Relaxed surfaces of TbGaF4 (Cm)

Miller indices refer to the conventional cell with roughly a = 6.8 Å, b = 4.0 Å, c = 7.3 Å, beta = 89.5°. A slab's termination, or an adsorbate's site, needn't be the most stable one. Unless it was free, the lattice is the bulk crystal's, which may come from another functional.

A (001) slab (16 F, 4 Ga and 4 Tb atoms), relaxed in r2SCAN with the first 6 atoms held:
24
Lattice="3.9775 0 0 -0.0248 6.8748 0 0 0 30.1615" pbc="T T F"
F 2.024 3.41 13.572
F 0.023 6.847 13.572
Ga 3.244 2.709 15.081
Ga 1.242 6.146 15.081
F 2.023 3.411 16.584
F 0.022 6.848 16.584
Ga 1.277 5.319 7.902
F 1.793 3.924 9.234
F 0.132 6.262 9.298
F 0.003 2.204 10.737
F 2.011 5.769 11.232
Tb 0.03 0.005 11.412
Tb 2.004 3.43 11.364
F 0.018 4.472 11.796
F 2.006 1.213 11.862
F 1.969 5.643 18.29
F 3.956 2.403 18.38
Tb 3.931 6.865 18.744
Tb 1.963 3.439 18.789
F 1.96 1.097 18.88
F -0.007 4.669 19.439
F 3.853 0.63 20.846
F 2.175 2.932 20.921
Ga 3.292 1.931 22.271

A (010) slab (24 F, 6 Ga and 6 Tb atoms), relaxed in r2SCAN with the first 12 atoms held:
36
Lattice="6.8963 0 0 -0.0285 7.3908 0 0 0 25.2926" pbc="T T F"
Tb -0.001 0.002 11.655
F 4.61 0.442 11.655
F 0.056 2.189 11.655
Ga 1.462 3.697 11.655
F 0.054 5.2 11.655
F 2.281 6.946 11.655
Tb 3.448 0.002 13.638
F 1.161 0.442 13.638
F 3.504 2.189 13.638
Ga 4.91 3.697 13.638
F 3.502 5.2 13.638
F 5.729 6.946 13.638
F 6.692 5.398 7.138
F 0.295 2.05 7.155
F 4.756 0.496 7.835
Tb 0.025 0.026 7.879
F 2.146 6.834 7.868
Ga 0.736 3.802 8.229
Ga 4.875 3.648 9.4
Tb 3.435 7.377 9.599
F 1.135 0.661 9.728
F 3.562 2.213 9.706
F 3.646 5.15 9.718
F 5.819 6.778 9.73
F 4.583 0.661 15.564
F 0.114 2.213 15.587
F 0.198 5.15 15.575
F 2.371 6.778 15.562
Tb -0.013 7.377 15.693
Ga 1.427 3.648 15.893
Ga 4.185 3.802 17.064
Tb 3.473 0.026 17.413
F 5.594 6.834 17.425
F 1.308 0.496 17.458
F 3.743 2.05 18.138
F 3.243 5.398 18.154

A (001) slab (8 F, 2 Ga and 2 Tb atoms), relaxed in r2SCAN with the first 5 atoms held:
12
Lattice="3.9775 0 0 2.0011 3.4374 0 0 0 28.4153" pbc="T T F"
Ga 1.267 0.729 11.832
F 0.047 0.027 13.335
F 1.977 1.137 15.081
Tb 5.953 3.423 15.527
F 3.971 2.283 15.967
F 1.967 1.131 6.982
Tb 5.949 3.421 7.662
F 3.96 2.277 7.927
F 5.961 3.427 9.669
F 5.974 3.434 17.669
F 4.114 2.365 19.44
Ga 5.843 3.36 19.641

A (112) slab (20 F, 5 Ga and 5 Tb atoms), relaxed in r2SCAN with the first 11 atoms held:
30
Lattice="3.9775 0 0 0.0001 10.0842 0 0 0 28.4464" pbc="T T F"
Ga 1.317 2.476 12.216
F 0.098 0.893 12.729
F 0.051 7.473 12.824
F 2.045 8.903 13.061
F 2.097 5.438 13.199
Tb 0.049 9.355 14.196
Ga 3.318 4.814 14.735
F 2.099 3.232 15.248
F 2.052 9.812 15.343
F 0.068 1.157 15.581
F 0.121 7.777 15.718
F 3.687 6.443 8.018
Ga 3.336 8.413 8.156
F 1.99 4.046 8.254
Tb 0.016 4.633 9.234
F 2.154 8.152 9.815
F 2.043 5.042 10.476
F 0.128 2.907 10.573
F 0.07 6.429 10.651
Tb 2.042 6.987 11.683
Tb 2.045 1.657 16.693
Ga 1.004 7.537 17.553
F 0.067 2.213 17.747
F 2.031 3.624 17.915
F 3.958 5.873 18.032
F 2.154 0.552 18.613
Tb 0.002 3.981 19.167
Ga 3.399 0.221 20.201
F 1.965 4.559 20.16
F 3.701 2.189 20.402

A (110) slab (20 F, 5 Ga and 5 Tb atoms), relaxed in r2SCAN with the first 15 atoms held:
30
Lattice="3.9775 0 0 -0.0247 7.3908 0 0 0 31.4187" pbc="T T F"
F 0.073 2.176 12.298
F 0.071 5.187 12.303
Tb 0 7.379 12.266
Ga 1.292 3.683 13.002
F 2.002 6.931 13.417
F 0.043 0.424 14.565
F 2.074 2.169 15.736
F 2.073 5.18 15.741
Tb 2.001 7.373 15.703
Ga 3.293 3.676 16.439
F 0.026 6.924 16.854
F 2.045 0.418 18.002
Tb 0.024 7.366 19.141
F 0.098 2.163 19.173
F 0.096 5.174 19.178
F 0.02 0.146 7.751
F 2.058 5.197 8.541
F 2.053 2.155 8.674
Tb 1.969 7.364 8.836
Ga 3.183 3.703 9.392
F 0 6.828 10.078
F 2.019 0.477 11.102
Ga 1.165 3.657 20.04
F 2.034 6.877 20.349
F 0.076 0.557 21.366
Tb 2.069 0.008 22.571
F 2.11 5.213 22.882
F 2.113 2.139 23.103
F 0.064 7.194 23.683
Ga 3.05 3.752 23.96
